Relaxed crystal structures

TiMnCo2 (Fm-3m), relaxed in r2SCAN:
{"group": "Fm-3m", "cell": {"a": 5.848}, "sites": [["Co", "8c", 0.25, 0.25, 0.25], ["Ti", "4a", 0, 0, 0], ["Mn", "4b", 0.5, 0.5, 0.5]]}

TiMnRh2 (Fm-3m), relaxed in r2SCAN:
{"group": "Fm-3m", "cell": {"a": 6.12}, "sites": [["Rh", "8c", 0.25, 0.25, 0.25], ["Ti", "4a", 0, 0, 0], ["Mn", "4b", 0.5, 0.5, 0.5]]}

TiFeCo2 (Fm-3m), relaxed in r2SCAN:
{"group": "Fm-3m", "cell": {"a": 5.823}, "sites": [["Co", "8c", 0.25, 0.25, 0.25], ["Ti", "4a", 0, 0, 0], ["Fe", "4b", 0.5, 0.5, 0.5]]}

TiFeCo2 (Fm-3m), relaxed in PBE:
{"group": "Fm-3m", "cell": {"a": 5.825}, "sites": [["Co", "8c", 0.25, 0.25, 0.25], ["Ti", "4a", 0, 0, 0], ["Fe", "4b", 0.5, 0.5, 0.5]]}

TiFe2Co (F-43m), relaxed in r2SCAN:
{"group": "F-43m", "cell": {"a": 5.812}, "sites": [["Ti", "4a", 0, 0, 0], ["Fe", "4b", 0.5, 0.5, 0.5], ["Fe", "4c", 0.25, 0.25, 0.25], ["Co", "4d", 0.75, 0.75, 0.75]]}

TiFe2Ni (F-43m), relaxed in r2SCAN:
{"group": "F-43m", "cell": {"a": 5.839}, "sites": [["Ti", "4a", 0, 0, 0], ["Fe", "4b", 0.5, 0.5, 0.5], ["Fe", "4c", 0.25, 0.25, 0.25], ["Ni", "4d", 0.75, 0.75, 0.75]]}

TiFeRh2 (Fm-3m), relaxed in r2SCAN:
{"group": "Fm-3m", "cell": {"a": 6.063}, "sites": [["Rh", "8c", 0.25, 0.25, 0.25], ["Ti", "4a", 0, 0, 0], ["Fe", "4b", 0.5, 0.5, 0.5]]}

TiFe2Ir (F-43m), relaxed in r2SCAN:
{"group": "F-43m", "cell": {"a": 5.983}, "sites": [["Ti", "4a", 0, 0, 0], ["Fe", "4b", 0.5, 0.5, 0.5], ["Fe", "4c", 0.25, 0.25, 0.25], ["Ir", "4d", 0.75, 0.75, 0.75]]}
